Relaxed crystal structures

Cd2P6O17 (P21/c), relaxed in r2SCAN+rVV10:
{"group": "P2_1/c", "cell": {"a": 5.385, "b": 18.083, "c": 7.637, "beta": 111.94}, "sites": [["Cd", "4e", 0.4034, 0.0721, 0.6418], ["P", "4e", 0.0008, 0.0305, 0.1929], ["P", "4e", 0.2249, 0.6769, 0.0312], ["P", "4e", 0.2388, 0.6704, 0.4238], ["O", "2a", 0, 0, 0], ["O", "4e", 0.013, 0.1185, 0.1569], ["O", "4e", -0.0034, 0.1234, 0.5316], ["O", "4e", 0.0983, 0.7419, 0.4592], ["O", "4e", 0.256, 0.5135, 0.2872], ["O", "4e", 0.2626, 0.0108, 0.3444], ["O", "4e", 0.3317, 0.6887, 0.2577], ["O", "4e", 0.4659, 0.6678, 0.9842], ["O", "4e", 0.4588, 0.642, 0.5893]]}

CdPO3F (R-3), relaxed in r2SCAN+rVV10:
{"group": "R-3", "cell": {"a": 5.236, "c": 20.374}, "sites": [["Cd", "6c", 0, 0, 0.3259], ["P", "6c", 0, 0, 0.0827], ["F", "6c", 0, 0, 0.1587], ["O", "18f", 0.272, -0.0167, 0.0625]]}

Cd3Si8P8Br6 (P312), relaxed in r2SCAN+rVV10:
{"group": "P312", "cell": {"a": 6.997, "c": 14.583}, "sites": [["Cd", "1a", 0, 0, 0], ["Cd", "1c", "1/3", "2/3", 0], ["Cd", "1e", "2/3", "1/3", 0], ["Br", "6l", 0.3343, 0.001, 0.1056], ["Si", "2g", 0, 0, 0.419], ["Si", "6l", 0.4998, 0.0009, 0.4189], ["P", "2i", "2/3", "1/3", 0.3489], ["P", "6l", 0.1677, 0.3335, 0.3503]]}

CdSi4P4Cl2 (P-3m1), relaxed in r2SCAN+rVV10:
{"group": "P-3m1", "cell": {"a": 3.555, "c": 21.714}, "sites": [["Cd", "1a", 0, 0, 0], ["Cl", "2d", "1/3", "2/3", 0.073], ["P", "2d", "2/3", "1/3", 0.2233], ["Si", "2d", "1/3", "2/3", 0.2687], ["Si", "2d", "1/3", "2/3", 0.3775], ["P", "2d", "2/3", "1/3", 0.4229]]}

CdSi4P4Cl2 (P-3m1), relaxed in r2SCAN:
{"group": "P-3m1", "cell": {"a": 3.566, "c": 22.606}, "sites": [["Cd", "1a", 0, 0, 0], ["Cl", "2d", "1/3", "2/3", 0.0702], ["P", "2d", "2/3", "1/3", 0.2281], ["Si", "2d", "1/3", "2/3", 0.2715], ["Si", "2d", "1/3", "2/3", 0.3762], ["P", "2d", "2/3", "1/3", 0.4196]]}

Cd3Si13P12Cl10 (P31m), relaxed in r2SCAN+rVV10:
{"group": "P31m", "cell": {"a": 6.161, "c": 27.366}, "sites": [["Cd", "1a", 0, 0, 0], ["Cd", "2b", "1/3", "2/3", 0.0005], ["Cl", "3c", 0.3326, 0, 0.0583], ["P", "3c", 0.6666, 0, 0.1769], ["Si", "1a", 0, 0, 0.2128], ["Si", "2b", "1/3", "2/3", 0.2128], ["Si", "1a", 0, 0, 0.2992], ["Si", "2b", "1/3", "2/3", 0.2992], ["P", "3c", 0.6667, 0, 0.3351], ["P", "3c", 0.3332, 0, 0.4546], ["Si", "1a", 0, 0, 0.4906], ["Si", "2b", "1/3", "2/3", 0.4905], ["Si", "1a", 0, 0, 0.577], ["Si", "2b", "1/3", "2/3", 0.5768], ["P", "3c", 0.3338, 0, 0.6128], ["Cl", "3c", 0.6901, 0, 0.7358], ["Si", "1a", 0, 0, 0.7603], ["Cl", "1a", 0, 0, 0.8341], ["Cl", "3c", 0.6656, 0, 0.9424]]}

CdSi5P5Cl2 (P3m1), relaxed in r2SCAN+rVV10:
{"group": "P3m1", "cell": {"a": 3.552, "c": 50.61}, "sites": [["Cl", "1c", "2/3", "1/3", 0.0306], ["Cd", "1a", 0, 0, 0.0619], ["Cl", "1b", "1/3", "2/3", 0.0933], ["P", "1c", "2/3", "1/3", 0.1574], ["Si", "1a", 0, 0, 0.1768], ["Si", "1a", 0, 0, 0.2235], ["P", "1c", "2/3", "1/3", 0.243], ["P", "1b", "1/3", "2/3", 0.3076], ["Si", "1a", 0, 0, 0.327], ["Si", "1a", 0, 0, 0.3737], ["P", "1b", "1/3", "2/3", 0.3932], ["P", "1c", "2/3", "1/3", 0.4577], ["Si", "1a", 0, 0, 0.4772], ["Si", "1a", 0, 0, 0.5239], ["P", "1c", "2/3", "1/3", 0.5433], ["P", "1b", "1/3", "2/3", 0.6079], ["Si", "1a", 0, 0, 0.6273], ["Si", "1a", 0, 0, 0.674], ["P", "1b", "1/3", "2/3", 0.6935], ["P", "1c", "2/3", "1/3", 0.7581], ["Si", "1a", 0, 0, 0.7775], ["Si", "1a", 0, 0, 0.8242], ["P", "1c", "2/3", "1/3", 0.8437], ["Cl", "1b", "1/3", "2/3", 0.9077], ["Cd", "1c", "2/3", "1/3", 0.9391], ["Cl", "1a", 0, 0, 0.9704]]}

Cd3Si13P12Cl10 (P31m), relaxed in r2SCAN:
{"group": "P31m", "cell": {"a": 6.18, "c": 28.652}, "sites": [["Cd", "1a", 0, 0, 0], ["Cd", "2b", "1/3", "2/3", 0], ["Cl", "3c", 0.3333, 0, 0.0553], ["P", "3c", 0.6667, 0, 0.1797], ["Si", "1a", 0, 0, 0.2139], ["Si", "2b", "1/3", "2/3", 0.2139], ["Si", "1a", 0, 0, 0.2965], ["Si", "2b", "1/3", "2/3", 0.2965], ["P", "3c", 0.6667, 0, 0.3307], ["P", "3c", 0.3333, 0, 0.4569], ["Si", "1a", 0, 0, 0.4911], ["Si", "2b", "1/3", "2/3", 0.4911], ["Si", "1a", 0, 0, 0.5738], ["Si", "2b", "1/3", "2/3", 0.5737], ["P", "3c", 0.3335, 0, 0.6079], ["Cl", "3c", 0.6916, 0, 0.7352], ["Si", "1a", 0, 0, 0.7588], ["Cl", "1a", 0, 0, 0.8294], ["Cl", "3c", 0.6666, 0, 0.9447]]}

Cd3Si13P12Cl10 (P3), relaxed in r2SCAN+rVV10:
{"group": "P3", "cell": {"a": 6.979, "c": 42.102}, "sites": [["Cd", "1a", 0, 0, 0.0002], ["Cd", "1b", "1/3", "2/3", 0.0005], ["Cd", "1c", "2/3", "1/3", 0], ["Cl", "3d", 0.3336, 0.001, 0.0319], ["Cl", "3d", 0.6679, 0.0012, 0.0996], ["Cd", "1a", 0, 0, 0.1314], ["Cd", "1b", "1/3", "2/3", 0.131], ["Cd", "1c", "2/3", "1/3", 0.1314], ["Cl", "3d", 0.3334, -0.0022, 0.1629], ["P", "1b", "1/3", "2/3", 0.2446], ["P", "3d", 0.835, 0.6667, 0.245], ["Si", "1a", 0, 0, 0.269], ["Si", "3d", 0.4984, -0.0006, 0.2689], ["Si", "1a", 0, 0, 0.3251], ["Si", "3d", 0.4992, -0.0004, 0.325], ["P", "1b", "1/3", "2/3", 0.3491], ["P", "3d", 0.8338, 0.6664, 0.349], ["P", "1c", "2/3", "1/3", 0.4283], ["P", "3d", 0.1666, 0.3333, 0.4283], ["Si", "1a", 0, 0, 0.4523], ["Si", "3d", 0.5, 0, 0.4523], ["Si", "1a", 0, 0, 0.5084], ["Si", "3d", 0.5, 0, 0.5084], ["P", "1c", "2/3", "1/3", 0.5324], ["P", "3d", 0.1667, 0.3334, 0.5324], ["P", "1b", "1/3", "2/3", 0.6118], ["P", "3d", 0.8335, 0.6669, 0.6117], ["Si", "1a", 0, 0, 0.6358], ["Si", "3d", 0.5002, 0.0003, 0.6357], ["Si", "1a", 0, 0, 0.692], ["Si", "3d", 0.5002, 0.0005, 0.6918], ["P", "1b", "1/3", "2/3", 0.7156], ["P", "3d", 0.8331, 0.6663, 0.7159], ["Cl", "3d", 0.1757, 0.8253, 0.7946], ["Si", "1b", "1/3", "2/3", 0.8103], ["Cl", "1b", "1/3", "2/3", 0.8583], ["Cl", "3d", 0.8392, 0.1906, 0.8885], ["Si", "1c", "2/3", "1/3", 0.8726], ["Cl", "1c", "2/3", "1/3", 0.8246], ["Cl", "3d", 0.6652, -0.0018, 0.9685]]}

Cd3Si13P12Cl10 (P-3), relaxed in r2SCAN+rVV10:
{"group": "P-3", "cell": {"a": 6.165, "c": 51.895}, "sites": [["P", "6g", 0.3333, 0, 0.0314], ["Si", "2c", 0, 0, 0.0504], ["Si", "2d", "1/3", "2/3", 0.0504], ["Si", "2d", "1/3", "2/3", 0.9496], ["Si", "2c", 0, 0, 0.0959], ["Si", "2d", "1/3", "2/3", 0.0959], ["Si", "2d", "1/3", "2/3", 0.9041], ["P", "6g", 0.3333, 0, 0.1148], ["P", "6g", 0.6667, 0, 0.1777], ["Si", "2c", 0, 0, 0.1966], ["Si", "2d", "1/3", "2/3", 0.1966], ["Si", "2d", "1/3", "2/3", 0.8034], ["Si", "2c", 0, 0, 0.2422], ["Si", "2d", "1/3", "2/3", 0.2422], ["Si", "2d", "1/3", "2/3", 0.7578], ["P", "6g", 0.6667, 0, 0.2611], ["Cl", "6g", 0.3333, -0.0007, 0.3236], ["Cd", "2c", 0, 0, 0.354], ["Cd", "2d", "1/3", "2/3", 0.3543], ["Cd", "2d", "1/3", "2/3", 0.646], ["Cl", "6g", 0.6677, 0.0011, 0.3846], ["Cl", "6g", 0.6436, 0.6684, 0.445], ["Si", "2d", "1/3", "2/3", 0.458], ["Cl", "2d", "1/3", "2/3", 0.4969]]}
